Relaxed structures: Fm-3m CaO(100) on P213 RuSi(100)

2 cells of CaO(100) on 1 of RuSi(100), with [010] along [010]; the film is strained by −1.9% and −1.9% in the plane and +1.2% along its normal. The learned potential PET-MAD placed the film on the substrate, for up to three pairs of terminations. DFT then relaxed up to 6 Å on each side of the interface, with the rest of the substrate held and the rest of the film rigid, and the same atoms of each slab alone.

The interface (16 Ca, 16 O, 20 Ru and 20 Si atoms), relaxed in r2SCAN+rVV10:
72
Lattice="4.7012 0 0 0 4.7012 0 0 0 56" pbc="T T F"
Ru 0.489 2.013 7.459
Si 2.884 2.802 7.49
Si 0.423 4.338 8.187
Ru 2.851 0.481 8.341
Si 4.277 1.938 9.681
Ru 1.84 2.915 9.674
Si 1.954 0.434 10.554
Ru 4.151 4.15 10.693
Ru 0.548 1.787 11.913
Si 2.766 2.766 12.065
Si 0.413 4.288 12.885
Ru 2.915 0.565 13.037
Ru 1.786 2.915 14.258
Si 4.288 1.938 14.41
Si 1.938 0.413 15.236
Ru 4.136 4.136 15.388
Ru 0.565 1.786 16.609
Si 2.763 2.763 16.761
Si 0.413 4.288 17.586
Ru 2.915 0.565 17.738
Ru 1.786 2.915 18.959
Si 4.288 1.938 19.111
Si 1.938 0.413 19.937
Ru 4.136 4.136 20.089
Ru 0.565 1.786 21.31
Si 2.763 2.763 21.462
Si 0.413 4.288 22.288
Ru 2.915 0.565 22.44
Ru 1.786 2.915 23.661
Si 4.288 1.938 23.813
Si 1.929 0.412 24.648
Ru 4.147 4.138 24.776
Ru 0.546 1.793 25.992
Si 2.742 2.806 26.15
Ru 2.882 0.585 27.032
Si 0.396 4.298 27.059
Ru 1.81 2.847 28.327
Si 4.263 1.944 28.555
Si 1.821 0.505 29.192
Ru 4.145 4.311 29.405
O 4.169 3.881 31.625
Ca 4.153 1.534 31.714
Ca 1.808 3.812 31.727
O 1.802 1.487 31.895
O 4.156 1.511 34.14
O 1.809 3.847 34.15
Ca 4.159 3.862 34.142
Ca 1.806 1.496 34.158
O 1.807 1.504 36.557
Ca 4.158 1.504 36.557
Ca 1.807 3.855 36.557
O 4.158 3.855 36.557
Ca 1.807 1.504 38.982
O 4.158 1.504 38.982
O 1.807 3.855 38.982
Ca 4.158 3.855 38.982
O 1.807 1.504 41.407
Ca 4.158 1.504 41.407
Ca 1.807 3.855 41.407
O 4.158 3.855 41.407
Ca 1.807 1.504 43.833
O 4.158 1.504 43.833
O 1.807 3.855 43.833
Ca 4.158 3.855 43.833
O 1.807 1.504 46.231
Ca 4.159 1.503 46.245
Ca 1.808 3.854 46.245
O 4.158 3.854 46.231
Ca 1.809 1.502 48.64
O 4.158 1.501 48.602
O 1.807 3.852 48.602
Ca 4.159 3.852 48.64

The strained slab of Fm-3m CaO(100) alone (16 Ca and 16 O atoms), relaxed in r2SCAN+rVV10:
32
Lattice="4.7012 0 0 0 4.7012 0 0 0 30.24" pbc="T T F"
O 1.794 1.554 6.71
Ca 4.144 1.554 6.685
Ca 1.794 3.905 6.685
O 4.144 3.905 6.71
Ca 1.794 1.555 9.073
O 4.144 1.555 9.063
O 1.794 3.905 9.063
Ca 4.144 3.905 9.073
O 1.794 1.556 11.483
Ca 4.144 1.556 11.483
Ca 1.794 3.906 11.483
O 4.144 3.906 11.483
Ca 1.794 1.556 13.908
O 4.144 1.556 13.908
O 1.794 3.906 13.908
Ca 4.144 3.906 13.908
O 1.794 1.556 16.333
Ca 4.144 1.556 16.333
Ca 1.794 3.906 16.333
O 4.144 3.906 16.333
Ca 1.794 1.556 18.758
O 4.144 1.556 18.758
O 1.794 3.906 18.758
Ca 4.144 3.906 18.758
O 1.794 1.555 21.157
Ca 4.145 1.555 21.171
Ca 1.795 3.905 21.171
O 4.144 3.906 21.157
O 4.144 1.553 23.528
O 1.794 3.903 23.528
Ca 1.795 1.553 23.566
Ca 4.146 3.904 23.566
